Relaxed surfaces of Cu3O10Sr2La2BiK (P-1)

Miller indices refer to the conventional cell with roughly a = 5.5 Å, b = 5.5 Å, c = 18.7 Å, alpha = 97.3°, beta = 88.7°, gamma = 90.0°. A slab's termination, or an adsorbate's site, needn't be the most stable one. Unless it was free, the lattice is the bulk crystal's, which may come from another functional.

A (001) slab (2 Bi, 6 Cu, 2 K, 4 La, 20 O and 4 Sr atoms), relaxed in r2SCAN:
38
Lattice="5.4754 0 0 0.0031 5.4827 0 0 0 31.9935" pbc="T T F"
K 3.062 0.287 7.83
Bi 0.164 2.867 8.067
O 0.302 0.837 8.402
O 3.608 3.005 8.401
O 0.586 3.293 10.095
O 2.867 0.089 10.337
La 0.512 0.339 10.748
La 3.115 3.219 10.747
O 4.521 1.748 12.398
Cu 3.144 0.37 12.464
O 1.761 1.749 12.495
O 4.524 4.467 12.497
Cu 0.398 3.101 12.561
O 1.752 4.457 12.642
Sr 0.396 0.364 14.279
Sr 3.14 3.101 14.279
Cu 3.137 0.363 15.997
O 1.77 1.734 15.997
O 4.507 1.734 15.984
Cu 0.401 3.105 15.997
O 1.771 4.476 16.01
O 4.508 4.476 15.997
Sr 0.403 0.363 17.714
Sr 3.138 3.109 17.715
O 4.526 1.753 19.352
Cu 0.405 3.109 19.432
Cu 3.131 0.357 19.53
O 1.754 1.743 19.496
O 4.517 4.461 19.498
O 1.757 4.462 19.596
La 0.288 0.388 21.246
La 3.163 2.991 21.247
O 3.407 0.638 21.657
O 0.216 2.916 21.898
O 2.67 3.204 23.593
O 0.5 5.373 23.591
Bi 0.639 3.343 23.926
K 3.213 0.44 24.164

A (110) slab (6 Bi, 18 Cu, 6 K, 12 La, 60 O and 12 Sr atoms, net moment 0.5 μB), relaxed in r2SCAN with the first 48 atoms held:
114
Lattice="7.7463 0 0 -1.9643 18.6749 0 0 0 27.0274" pbc="T T F"
O -0.031 14.606 11.428
Cu 1.919 14.576 11.432
O 3.869 14.595 11.43
Cu 5.793 14.657 11.423
O 5.814 12.239 11.478
O -0.018 18.095 11.685
Cu 1.919 18.095 11.685
O 3.856 18.094 11.684
Cu 5.792 18.095 11.685
Cu 0.01 2.857 11.946
O 1.934 2.92 11.94
Cu 3.884 2.939 11.938
O 5.833 2.909 11.941
O -0.011 5.276 11.891
K 3.897 7.565 12.414
O 3.896 5.039 12.506
Bi -0.004 7.301 12.573
O 0.383 10.316 13.347
O 3.458 10.304 13.303
La -0.11 12.707 13.294
La 3.954 12.707 13.295
O 5.795 14.604 13.343
O 1.921 14.358 13.365
Sr -0.012 16.235 13.487
Sr 3.855 16.235 13.487
O 1.922 17.937 13.615
O 5.795 17.963 13.619
Sr 1.946 0.989 13.747
Sr 5.826 0.989 13.747
O 3.886 2.62 13.891
O 0.014 2.866 13.869
La 2.045 4.517 13.94
La 5.727 4.518 13.938
O 1.552 6.908 13.887
O 6.223 6.921 13.931
Bi 1.939 9.924 14.661
O 5.785 12.186 14.728
K 5.784 9.66 14.82
O 1.946 11.949 15.343
O 0.001 14.305 15.294
O 3.848 14.316 15.292
Cu 5.797 14.285 15.296
Cu 1.925 14.367 15.288
O -0.012 17.804 15.549
Cu 1.924 17.805 15.549
O 3.86 17.805 15.549
Cu 5.798 17.805 15.549
O 3.867 4.986 15.755
O -0.019 18.209 7.729
O 3.858 18.2 7.729
Cu 1.919 18.277 7.796
Cu 5.794 18.257 7.8
Cu 0.021 3.639 7.994
O 5.839 3.323 8.107
O 1.951 3.352 8.109
Cu 3.893 3.439 8.1
K -0.009 7.952 8.568
O 0.008 5.379 8.767
O 3.941 5.53 8.804
Bi 3.804 7.596 8.758
O 1.917 14.627 9.378
O -0.416 10.607 9.514
O 5.788 14.473 9.457
O 4.187 10.652 9.596
Sr 0.005 16.516 9.565
Sr 3.835 16.516 9.564
Sr 1.941 1.306 9.68
Sr 5.829 1.289 9.678
La 0.007 12.925 9.705
La 3.796 12.941 9.699
O 5.793 18.134 9.766
O 1.919 18.166 9.768
O 3.893 2.973 10.017
O 5.448 7.691 10.038
O 0.005 2.881 10.104
La 1.91 4.828 10.085
La 5.881 4.784 10.077
O 2.256 7.397 10.123
Bi 5.778 10.08 10.802
K 1.887 9.896 11.028
O 1.885 12.412 11.042
Cu 0.027 2.637 15.836
O 1.968 2.555 15.829
Cu 3.896 2.57 15.83
O 5.828 2.573 15.821
O 0.063 4.797 16.216
K 0.049 7.325 16.2
Bi 3.912 7.139 16.448
O -0.322 9.839 17.13
O 1.931 14.351 17.133
O 4.236 9.539 17.215
La 0.03 12.405 17.153
La 3.795 12.451 17.161
O 5.788 14.249 17.208
Sr -0.006 15.905 17.422
Sr 3.851 15.926 17.428
La 1.942 4.295 17.534
La 5.896 4.272 17.542
O 1.926 17.784 17.508
O 5.798 17.75 17.5
Sr 1.93 0.68 17.557
Sr 5.849 0.683 17.552
O 2.359 6.609 17.738
O 5.497 6.553 17.659
O 3.906 2.752 17.81
O 0.026 2.584 17.903
O 5.739 11.717 18.445
Bi 5.877 9.65 18.493
O 1.927 11.872 18.483
K 1.938 9.287 18.645
Cu 5.789 13.833 19.13
O -0.013 13.972 19.133
O 3.841 13.999 19.135
Cu 1.914 13.634 19.23

A (10-2) slab (6 Bi, 18 Cu, 6 K, 12 La, 60 O and 12 Sr atoms, net moment 0.6 μB), relaxed in r2SCAN with the first 55 atoms held:
114
Lattice="5.4827 0 0 -2.3714 21.8089 0 0 0 30.6547" pbc="T T F"
Sr 2.74 1.47 12.098
O 0.861 12.407 12.229
O 4.119 3.693 12.327
O 1.36 3.779 12.274
Bi 2.909 12.078 12.251
Cu 0.376 17.376 12.495
La -0.117 5.919 12.608
O 3.034 6.404 12.612
Cu 0 0 12.99
O 0.078 15.405 13.367
La 3.228 15.89 13.371
Cu 2.735 4.433 13.484
Bi 0.202 9.731 13.728
O 1.752 18.029 13.706
O -1.007 18.116 13.653
O 2.25 9.402 13.75
Sr 0.371 20.339 13.881
O 1.372 0.724 14.152
O 4.113 0.712 14.158
Sr 0.005 2.892 14.432
O -0.176 7.771 14.49
O 1.358 5.136 14.673
O 4.13 5.012 14.763
La 2.763 7.273 14.832
K 0.276 13.364 14.845
Cu 3.109 18.864 14.782
O 3.01 14.096 15.031
Cu 2.743 1.425 15.327
O 0.104 10.562 15.624
K 2.839 11.295 15.81
La 0.352 17.386 15.823
Cu 0.005 5.795 15.873
O -1.016 19.647 15.891
O 1.756 19.523 15.982
O 3.291 16.887 16.164
Sr 3.109 21.766 16.223
O 1.373 2.138 16.496
O 4.114 2.126 16.503
Sr 2.743 4.319 16.773
O 1.363 6.629 16.949
Bi 2.912 14.927 16.927
O 0.864 15.257 16.904
O 4.122 6.543 17.002
Cu 0.379 20.225 17.171
La -0.114 8.768 17.284
O 3.037 9.254 17.288
Cu 0.003 2.85 17.665
O 0.081 18.254 18.042
La 3.232 18.74 18.046
Cu 2.739 7.283 18.159
O -1.004 20.965 18.328
O 2.253 12.251 18.426
Bi 0.205 12.581 18.403
O 1.755 20.879 18.381
Sr 2.745 1.38 18.557
O -0.289 12.432 8.056
Cu 0.589 13.998 8.23
Cu 3.111 19.297 8.47
La 3.273 13.159 8.804
O 1.791 15.195 8.964
O -0.939 15.124 9.135
Bi 0.21 6.855 9.17
Sr 0.376 17.359 9.175
O 2.191 6.323 9.272
O -0.902 19.558 9.434
O 1.651 19.494 9.468
Sr 0.026 0.24 9.805
K 0.268 10.61 9.978
Cu 3.139 15.999 10.076
O 4.17 2.206 10.173
O 1.344 2.257 10.155
O -0.38 5.155 10.198
La 2.785 4.295 10.252
O 3.017 11.333 10.321
Cu 0.377 20.36 10.571
O 0.15 7.929 10.955
K 2.86 8.411 11.065
Cu 0.007 2.987 11.173
O -1.005 16.806 11.195
La 0.392 14.593 11.25
O 1.752 16.688 11.266
O 3.268 14.046 11.535
Sr 3.111 18.922 11.538
O -1.006 21.098 11.754
O 1.755 21.094 11.753
O 1.385 3.559 18.853
O 4.099 3.554 18.858
Sr -0.002 5.73 19.17
O -0.157 10.62 19.152
O 1.354 7.964 19.388
La 2.72 10.029 19.426
O 4.112 7.86 19.467
Cu 3.104 21.711 19.482
K 0.257 16.259 19.601
O 2.965 16.74 19.703
Cu 2.74 4.293 19.992
O 0.103 13.326 20.336
La 0.326 20.398 20.414
O 4.155 0.633 20.494
O 1.293 0.688 20.475
O -1.975 19.514 20.456
Cu -0.029 8.637 20.585
K 2.853 14.039 20.665
Sr -0.008 2.825 20.915
O 1.459 5.012 21.035
O 4.016 4.997 21.047
O 0.93 18.366 21.379
Sr 2.729 7.079 21.459
O 4.056 9.488 21.544
Bi 2.907 17.822 21.485
O 1.316 9.409 21.699
La -0.145 11.471 21.823
Cu 2.558 10.564 22.431
O 3.393 12.166 22.552

A (01-2) slab (6 Bi, 18 Cu, 6 K, 12 La, 60 O and 12 Sr atoms, net moment 0.6 μB), relaxed in r2SCAN with the first 63 atoms held:
114
Lattice="5.4754 0 0 -0.4044 20.5072 0 0 0 32.5868" pbc="T T F"
Sr -0.005 2.709 12.035
Cu 5.073 17.376 12.362
O 1.368 0.574 12.56
O 4.105 0.586 12.564
O 5.139 12.635 12.648
Cu 2.745 4.349 12.799
K 2.408 11.895 12.953
Sr 2.332 18.944 13.087
O 2.463 6.414 13.423
La 0.116 5.925 13.497
O 0.952 16.669 13.53
O 3.707 16.752 13.566
Cu 0 0 13.804
O 1.364 3.755 14.042
O 4.119 3.838 14.078
La 4.955 14.583 14.111
O 2.608 14.093 14.185
Sr 2.739 1.563 14.521
K 2.663 8.612 14.655
Cu 2.326 16.158 14.809
O -0.069 7.872 14.96
O 0.966 19.921 15.044
O 3.703 19.933 15.048
Cu -0.002 3.131 15.246
Bi -0.182 10.931 15.645
Sr 5.076 17.798 15.573
O 1.87 11.224 15.671
La 2.721 4.72 16.111
O 0.954 15.606 16.078
O 3.721 15.731 16.147
O 4.924 12.97 16.168
Cu 2.335 19.359 16.293
O 1.353 2.481 16.44
O 0.15 5.242 16.419
O 4.12 2.605 16.509
La 2.353 13.491 16.475
O 3.204 6.987 16.916
Bi 5.256 7.28 16.942
Sr -0.002 0.413 17.014
Cu 5.077 15.08 17.341
O 0.966 18.786 17.539
O 3.704 18.797 17.543
O 5.143 10.34 17.627
Cu 2.748 2.053 17.778
K 2.411 9.599 17.932
Sr 2.335 16.648 18.066
O 2.466 4.118 18.402
La 0.119 3.629 18.476
O 0.955 14.373 18.509
O 3.71 14.457 18.545
Cu 5.074 18.211 18.783
O 1.368 1.459 19.021
O 4.122 1.542 19.056
La 4.958 12.287 19.09
O 2.611 11.797 19.164
Sr 2.338 19.774 19.5
K 2.666 6.316 19.633
Cu 2.33 13.862 19.788
O -0.065 5.576 19.939
O 0.969 17.625 20.022
O 3.707 17.637 20.027
Cu 0.001 0.836 20.224
Sr 5.079 15.503 20.551
O 2.07 8.801 7.845
Cu 2.952 7.263 8.184
La 0.159 8.173 8.715
Cu -0.004 2.002 9.039
O 4.143 6.153 9.066
O 1.426 6.246 9.236
K 2.618 10.923 9.432
Sr 2.741 4.001 9.523
O 1.457 1.828 10.045
O -0.032 10.149 10.002
O 4.016 1.89 10.064
Cu 0.02 5.464 10.248
Bi -0.215 13.374 10.715
O 1.82 13.763 10.73
Sr -0.382 19.934 10.69
La 2.76 7.011 11.245
Cu 2.74 1.173 11.272
O 0.941 17.973 11.258
O 3.746 18.029 11.271
O 1.355 4.782 11.45
O 4.113 4.894 11.497
O 0.084 7.592 11.516
O 4.736 15.2 11.542
La 2.375 15.955 11.564
O 3.151 9.364 11.845
Bi 5.204 9.656 11.998
Bi -0.119 8.583 20.634
O 1.932 8.876 20.777
La 2.699 2.237 21.037
O 0.352 3.01 21.046
O 4.993 10.644 21.106
O 0.957 13.33 21.09
O 3.715 13.426 21.142
Cu 2.337 17.033 21.238
O 1.304 0.161 21.308
O 4.152 0.223 21.321
La 2.318 11.257 21.37
O 3.262 4.427 21.854
Bi 5.293 4.833 21.87
Sr 5.069 18.592 21.989
Cu 5.054 12.78 22.344
O 1.058 16.438 22.355
O 3.615 16.453 22.363
O 5.124 8.111 22.638
Sr 2.328 14.436 23.02
K 2.463 7.352 23.176
O 3.658 12.03 23.383
O 0.927 12.13 23.536
La 4.934 10.098 23.898
Cu 2.16 11.071 24.417
O 3 9.5 24.751

A (01-3) slab (6 Bi, 18 Cu, 6 K, 12 La, 60 O and 12 Sr atoms, net moment 0.6 μB), relaxed in r2SCAN with the first 45 atoms held:
114
Lattice="5.4754 0 0 -0.4075 23.3403 0 0 0 29.2525" pbc="T T F"
Bi -0.185 13.592 12.194
O 1.867 13.873 12.283
Cu 0 0 12.439
Cu 2.745 4.463 12.385
Cu 2.323 18.877 12.493
O 3.201 9.468 12.595
Bi 5.253 9.748 12.684
O 4.921 15.472 13.141
La 0.116 5.854 13.403
O 2.463 6.347 13.435
Sr 2.739 1.374 13.473
O 1.364 3.617 13.473
O 4.119 3.691 13.525
O 0.963 22.503 13.525
O 3.7 22.514 13.532
La 2.35 15.916 13.552
O 0.951 18.067 13.615
Sr 5.073 20.317 13.589
O 3.718 18.174 13.709
O 5.139 12.591 14.005
K 2.408 11.803 14.145
Cu -0.002 2.752 14.515
Cu 2.332 21.688 14.626
Cu 5.073 17.283 14.737
K 2.663 8.232 15.107
O -0.069 7.444 15.247
O 1.353 1.861 15.543
O 4.12 1.969 15.637
La 2.721 4.119 15.7
O 0.952 16.344 15.727
O 0.963 20.862 15.72
O 3.701 20.872 15.727
Sr 5.066 23.059 15.663
O 2.608 13.688 15.818
La 4.955 14.181 15.849
O 3.707 16.418 15.78
Sr 2.332 18.661 15.78
O 0.15 4.563 16.112
Bi 5.294 10.287 16.569
O 1.87 10.568 16.657
Cu 2.748 1.158 16.759
Cu 5.071 20.035 16.814
Cu 2.326 15.572 16.868
O 3.204 6.162 16.97
Bi 5.256 6.443 17.058
Bi -0.234 16.874 7.996
Cu 0.001 2.981 8.18
O 1.741 17.413 8.153
O 2.095 9.846 8.442
Cu 2.974 8.27 8.472
O 1.464 2.602 9.119
Sr 2.746 4.814 9.079
O 4.163 6.989 9.074
La 0.176 9.021 9.115
O 4.639 18.504 9.133
Sr 0.024 0.107 9.241
O 4.023 2.657 9.157
O 1.437 7.05 9.278
La 2.356 19.369 9.297
O 0.924 21.397 9.402
O 3.755 21.449 9.418
K 2.389 15.224 9.711
O 5.178 15.73 9.736
Cu 0.027 6.076 10.113
Cu 2.745 1.7 10.173
Cu 5.065 20.572 10.343
K 2.663 11.433 10.528
O -0.052 10.653 10.826
O 1.365 5.162 11.149
O 4.115 5.265 11.219
O 1.361 0.849 11.281
O 4.123 0.85 11.281
Sr -0.001 3.025 11.282
O 0.921 19.644 11.337
La 2.764 7.355 11.418
La 4.953 17.468 11.442
O 3.71 19.79 11.442
Sr 2.337 22.027 11.395
O 2.56 17.021 11.473
O 0.119 7.855 11.789
O 4.948 12.17 17.491
O 1.361 0.227 17.819
La 0.124 2.549 17.83
O 2.504 3.019 17.766
O 4.149 0.372 17.93
La 2.305 12.713 17.861
O 0.973 19.185 17.924
O 3.691 19.187 17.929
Sr 2.33 21.339 17.864
O 0.948 14.774 18.033
Sr 5.068 17.007 18.023
O 3.699 14.862 18.108
O 5.129 9.381 18.429
K 2.416 8.619 18.721
Cu 5.072 22.747 18.914
Cu 2.33 18.343 18.988
Cu 5.04 13.976 19.145
O 5.371 4.274 19.537
K 2.686 4.782 19.557
O 0.891 21.866 19.834
O 3.753 21.921 19.853
La 2.714 0.603 19.978
O 3.639 13.027 20.006
O 1.05 17.53 19.96
O 3.605 17.542 19.973
O 0.455 1.505 20.131
La 4.91 11.044 20.117
Sr 5.062 19.705 20.06
O 0.905 13.095 20.188
Sr 2.317 15.431 20.176
O 2.973 10.248 20.782
Cu 2.128 11.85 20.793
O 3.339 2.568 21.097
Bi 5.308 3.121 21.272

A (102) slab (6 Bi, 18 Cu, 6 K, 12 La, 60 O and 12 Sr atoms, net moment 1.3 μB), relaxed in r2SCAN with the first 44 atoms held:
114
Lattice="5.4827 0 0 -2.3839 21.4039 0 0 0 29.8267" pbc="T T F"
O -1.013 13.63 12.062
O 3.285 10.838 12.21
La 0.346 11.379 12.479
Cu 0.362 17.355 12.584
La 2.763 1.928 12.689
O -0.176 2.469 12.958
O 1.738 21.08 13.106
O -1.021 21.169 13.156
K 0.273 7.578 13.253
Cu 3.103 13.007 13.264
Sr 3.107 18.852 13.43
O -1.008 16.681 13.776
O 1.733 16.669 13.768
O 2.25 3.908 14.023
O 3.007 7.772 13.984
Sr 0.365 14.512 14.115
Bi 0.202 4.088 14.3
O 0.075 9.862 14.318
Cu 0.355 20.429 14.316
O 1.75 12.279 14.424
O -1.022 12.419 14.488
La 3.225 10.095 14.744
Cu 3.105 16.006 14.966
La 5.369 0.513 15.188
O 1.749 19.593 15.444
O -1.022 19.732 15.508
O 3.037 0.745 15.614
Bi 2.909 6.519 15.632
Cu 0.373 11.582 15.616
Sr 0.363 17.5 15.816
O 0.104 2.836 15.948
O 0.861 6.699 15.909
O -1.006 15.342 16.164
O 1.735 15.331 16.156
Sr 3.103 13.16 16.501
K 2.839 3.029 16.678
Cu 3.107 19.004 16.667
O 1.749 10.843 16.776
O -1.01 10.931 16.825
O 3.288 8.139 16.973
La 0.349 8.679 17.243
Cu 0.365 14.656 17.348
La 0.382 20.633 17.453
O 2.925 21.174 17.722
O -0.306 15.449 7.982
Cu 0.427 20.003 8.015
O 4.077 2.258 8.444
La 2.789 4.258 8.415
O 1.409 2.375 8.53
Sr 0.047 0.29 8.604
O -0.352 4.878 8.636
K 0.313 10.258 8.587
Cu 3.533 15.27 8.577
O -0.995 19.527 9.005
O 1.872 19.489 8.967
Cu 0.397 14.096 9.062
O 2.198 6.366 9.348
O 3.022 10.487 9.311
Sr 0.564 17.276 9.255
Cu 2.755 1.539 9.53
O 2.036 15.035 9.532
Bi 0.166 6.627 9.663
O 0.104 12.443 9.791
Cu 3.178 18.73 10.114
La 3.168 12.67 10.233
La -0.061 3.166 10.426
O 4.151 0.862 10.681
O 1.399 0.95 10.759
O 2.951 3.497 10.78
Bi 2.904 9.169 10.888
Sr 0.393 20.173 11.082
O 0.863 9.378 11.154
O -0.948 17.929 11.268
O 0.107 5.53 11.416
O 1.785 18.029 11.353
Sr 3.061 15.832 11.767
Cu 0.016 0.262 11.901
K 2.852 5.721 12.013
O 1.82 13.519 12.089
O 1.795 18.414 17.764
K 0.274 4.886 17.93
O -1.115 18.455 17.864
Cu 3.112 10.343 18.019
Sr 3.062 16.168 18.184
O 3.02 5.088 18.537
O 1.795 14 18.585
O -0.974 14.098 18.648
O 2.25 1.207 18.794
Sr 0.398 11.84 18.895
Bi 0.206 1.433 19.048
O 0.188 7.091 19.19
O 1.732 9.626 19.152
O -1.001 9.718 19.234
La 3.189 7.479 19.522
Cu 3.174 13.268 19.729
La 2.936 19.336 19.723
O 0.634 19.536 20.129
Bi 2.968 4.01 20.296
Cu 0.396 9.071 20.378
O 2.145 16.991 20.418
O 0.049 0.137 20.635
O 0.935 4.261 20.617
O 1.901 12.491 20.756
O -1.024 12.551 20.786
Sr 0.511 14.502 20.81
Cu 0.471 17.864 20.922
K 2.761 0.325 21.348
O 3.477 5.774 21.319
Sr 3.162 10.495 21.346
O 1.722 8.315 21.404
Cu -1.846 16.774 21.369
La 0.348 6.368 21.511
O -0.907 8.411 21.479
O -0.218 16.518 21.969

A (2-11) slab (10 Bi, 30 Cu, 10 K, 20 La, 100 O and 20 Sr atoms, net moment 1.4 μB), relaxed in r2SCAN with the first 69 atoms held:
190
Lattice="12.2592 0 0 2.9566 18.651 0 0 0 27.7667" pbc="T T F"
Cu 2.451 3.172 11.679
La 8.479 4.97 11.846
O 2.221 5.579 11.757
O 13.374 14.853 11.92
O 7.222 14.996 11.906
Bi 2.724 7.637 12.032
O 3.365 10.708 12.008
O 13.373 18.347 12.099
O 7.244 18.36 12.1
K 8.966 10.15 12.235
O 10.405 3.199 12.302
O 4.27 3.291 12.291
O 8.7 12.663 12.283
La 2.988 13.063 12.533
Cu 9.092 14.79 12.52
Sr 2.951 16.597 12.612
Cu 9.082 18.313 12.71
Sr 12.255 1.379 12.808
Cu 6.115 3.185 12.901
La 12.218 4.912 12.887
O 6.507 5.312 13.137
O 10.937 14.684 13.129
O 4.802 14.776 13.118
K 6.241 7.825 13.185
O 4.791 18.279 13.321
O 10.92 18.266 13.32
O 11.842 7.267 13.412
Bi 12.483 10.338 13.388
O 7.985 2.979 13.514
O 1.833 3.122 13.5
La 6.728 13.005 13.575
O 12.986 12.397 13.663
Cu 12.755 14.803 13.741
Sr 6.626 16.529 13.84
O 3.553 7.256 13.893
Cu 12.759 18.246 13.933
Sr 3.675 1.311 14.025
O 6.748 10.584 13.972
Cu 9.805 3.037 14.124
O 9.575 5.444 14.202
La 3.574 4.835 14.291
O 8.468 14.718 14.365
O 14.576 14.861 14.351
Bi 10.078 7.502 14.477
O 10.718 10.573 14.453
O 8.467 18.212 14.544
O 14.598 18.225 14.545
O 5.499 3.064 14.747
O 11.624 3.156 14.736
K 4.061 10.015 14.68
O 3.794 12.528 14.728
La 10.342 12.928 14.978
Cu 4.187 14.655 14.965
Sr 10.305 16.462 15.057
Cu 4.176 18.178 15.155
Sr 7.35 1.243 15.253
Cu 1.209 3.05 15.346
La 7.313 4.777 15.332
O 1.602 5.177 15.582
K 1.335 7.69 15.63
O 6.031 14.549 15.574
O 12.156 14.641 15.563
Bi 7.577 10.203 15.833
O 6.014 18.131 15.765
O 12.144 18.144 15.766
O 9.187 2.987 15.945
O 6.937 7.132 15.857
O 3.079 2.844 15.959
La 14.081 12.87 16.02
O 2.971 14.753 7.925
Sr 10.055 1.596 7.958
Cu 4.812 4.102 8.008
O 9.021 18.023 7.959
Cu 7.322 18.503 8.133
O 5.928 2.743 8.226
Bi 9.393 10.469 8.242
K 3.758 8.082 8.375
O 8.534 14.487 8.413
O 11.799 0.163 8.475
O 11.708 3.695 8.501
O 3.81 5.519 8.515
La 10.076 5.494 8.742
Cu 13.662 14.434 8.812
Cu 10.242 14.713 8.832
O 9.52 8.289 8.862
Sr 4.022 16.746 8.911
Cu 10.389 18.425 9.027
Cu 7.397 3.199 9.147
O 4.196 10.758 9.137
La 4.058 13.202 9.099
Sr 1.296 1.659 9.169
La 1.534 5.232 9.338
O 11.985 14.874 9.339
O 5.943 18.508 9.34
O 1.293 7.332 9.364
O 7.729 10.628 9.412
O 10.262 11.896 9.419
O 7.87 5.77 9.474
O 9.213 0.068 9.571
O 9.239 3.331 9.59
O 5.911 14.941 9.567
Bi 7.593 7.883 9.746
K 13.828 10.3 9.744
O 3.125 3.274 9.944
O 14.057 12.897 9.944
Sr 7.93 16.471 9.944
La 7.916 13.077 10.108
Cu 14.028 18.544 10.222
Sr 4.946 1.542 10.351
Cu 11.072 3.312 10.398
La 4.859 5.066 10.68
O 10.88 5.556 10.749
O 9.758 14.853 10.721
K 11.386 8.126 10.83
O 3.708 14.951 10.799
O 3.614 18.434 10.858
O 9.659 18.381 10.861
O 0.619 3.225 11.043
O 6.71 3.302 11.016
O 4.531 7.361 11.006
Bi 5.127 10.416 10.95
La 11.732 13.12 11.07
O 5.558 12.488 11.247
Sr 11.649 16.6 11.235
Cu 5.43 14.972 11.331
Cu 5.436 18.368 11.446
O 11.787 10.711 11.517
Sr 8.571 1.403 11.582
O 8.353 7.58 11.609
O 8.099 12.289 15.925
Cu 7.863 14.627 16.176
O 10.796 7.111 16.338
O 1.985 10.265 16.286
Sr 14.003 16.422 16.293
Cu 7.836 18.121 16.402
Cu 4.866 2.865 16.535
Sr 10.928 1.228 16.623
O 4.738 5.356 16.59
La 10.842 4.71 16.811
O 3.54 14.574 16.8
O 9.701 14.629 16.811
Bi 5.182 7.414 16.935
K 11.235 9.69 16.993
O 5.827 10.641 16.959
O 3.557 18.103 16.959
O 9.694 18.054 16.97
O 6.591 2.888 17.059
O 0.561 2.981 17.144
O 11.712 12.265 17.128
La 5.385 12.947 17.185
Cu 11.507 14.513 17.468
Cu 11.485 17.935 17.633
La 2.396 4.66 17.764
O 8.523 4.924 17.928
O 7.212 14.422 17.93
Sr 5.376 16.433 17.893
Sr 2.483 1.152 18.124
K 8.725 7.544 18.075
Bi 2.745 9.956 18.144
O 8.972 10.416 18.205
O 7.335 18.023 18.227
O 4.395 2.917 18.305
O 13.348 14.495 18.32
O 13.299 17.753 18.302
O 2.588 7.213 18.4
O 2.45 12.098 18.417
O 10.588 2.929 18.518
O 12.332 5.903 18.458
La 8.856 12.55 18.497
O 6.11 7.054 18.738
Cu 2.918 14.278 18.692
Sr 8.964 16.188 18.654
La 6.262 4.613 18.776
Cu 15.09 17.982 18.765
Sr 6.277 1.058 18.912
Cu 12.334 3.046 19.022
Cu 8.913 3.374 19.047
O 13.071 9.562 19.017
La 12.483 12.315 19.143
O 10.894 14.112 19.34
O 4.635 14.319 19.282
O 10.722 17.647 19.382
O 1.772 3.235 19.481
K 6.666 9.797 19.548
O 4.402 18.014 19.502
Bi 13.207 7.35 19.603
O 7.345 3.05 19.929
Sr 12.466 16.229 19.912
Cu 5.869 13.269 20.035
O 7.29 12.253 20.141

A (110) slab (6 Bi, 18 Cu, 6 K, 12 La, 60 O and 12 Sr atoms, net moment 1.3 μB), relaxed in r2SCAN with the first 44 atoms held:
114
Lattice="7.7463 0 0 -1.9643 18.6749 0 0 0 27.646" pbc="T T F"
O 5.814 12.239 11.684
O -0.018 18.095 11.891
Cu 1.919 18.095 11.891
O 3.856 18.094 11.891
Cu 5.792 18.095 11.891
O 1.934 2.92 12.146
Cu 3.884 2.939 12.144
O 5.833 2.909 12.147
O -0.011 5.276 12.097
Cu 0.01 2.857 12.152
K 3.897 7.565 12.62
O 3.896 5.039 12.712
Bi -0.004 7.301 12.779
O 3.458 10.304 13.509
La -0.11 12.707 13.5
La 3.954 12.707 13.502
O 5.795 14.604 13.549
O 0.383 10.316 13.553
O 1.921 14.358 13.571
Sr -0.012 16.235 13.693
Sr 3.855 16.235 13.693
O 1.922 17.937 13.821
O 5.795 17.963 13.825
Sr 1.946 0.989 13.953
Sr 5.826 0.989 13.953
O 3.886 2.62 14.097
O 0.014 2.866 14.075
La 2.045 4.517 14.146
La 5.727 4.518 14.144
O 1.552 6.908 14.093
O 6.223 6.921 14.137
Bi 1.939 9.924 14.867
O 5.785 12.186 14.934
K 5.784 9.66 15.026
O 1.946 11.949 15.549
O 0.001 14.305 15.5
O 3.848 14.316 15.498
Cu 5.797 14.285 15.502
Cu 1.925 14.367 15.494
O -0.012 17.804 15.755
Cu 1.924 17.805 15.755
O 3.86 17.805 15.755
Cu 5.798 17.805 15.755
O 3.867 4.986 15.961
O -0.014 18.277 7.955
Cu 1.924 18.328 8.026
O 3.863 18.283 7.954
Cu 5.798 18.311 8.02
Cu 0.027 3.745 8.166
Cu 3.898 3.441 8.266
O 1.991 3.502 8.33
O 5.806 3.496 8.318
O 1.994 12.228 8.573
K 0.087 7.996 8.763
O 0.044 5.44 9.01
Bi 4.034 8.161 9.067
La 0.248 12.848 9.727
O 5.794 14.626 9.677
O 1.95 14.859 9.749
La 3.652 12.873 9.774
Sr -0.005 16.495 9.784
Sr 3.863 16.504 9.784
Sr 1.936 1.305 9.904
Sr 5.841 1.303 9.903
O -0.415 10.459 9.916
O 4.247 10.083 10.03
O 5.799 18.24 9.983
O 1.922 18.284 9.987
O 2.481 7.338 10.139
O 3.887 3.22 10.23
O 5.488 7.266 10.199
O 0.018 2.963 10.301
La 1.865 4.819 10.351
La 5.937 4.8 10.352
K 1.873 9.94 11.251
Bi 5.94 10.145 11.352
O 1.965 12.461 11.442
O -0.046 14.589 11.645
Cu 5.805 14.636 11.584
Cu 1.93 14.612 11.652
O 3.91 14.606 11.655
Cu 0.004 2.597 16
O 1.963 2.604 16.015
O 5.788 2.585 16.004
Cu 3.876 2.593 16.078
O -0.034 4.773 16.236
Bi 3.739 7.078 16.308
K 0.059 7.292 16.394
La 0.073 12.422 17.321
La 3.736 12.439 17.32
O 1.916 14.271 17.342
O 5.793 14.028 17.401
O -0.546 9.896 17.524
O 4.192 9.973 17.472
O 5.435 7.147 17.626
Sr -0.007 15.922 17.622
Sr 3.848 15.923 17.622
Sr 1.941 0.732 17.748
O 2.349 6.76 17.744
O 5.796 17.627 17.686
O 1.919 17.666 17.694
Sr 5.817 0.72 17.752
O -0.016 2.342 17.915
La 6.029 4.34 17.881
La 1.678 4.371 17.927
O 3.89 2.593 18.01
Bi 5.649 9.069 18.592
O 1.887 11.812 18.649
K 1.847 9.251 18.869
O -0.063 4.951 19.115
O -0.059 13.84 19.317
O 3.876 13.845 19.327
Cu 5.782 13.833 19.387
Cu 1.907 13.548 19.469
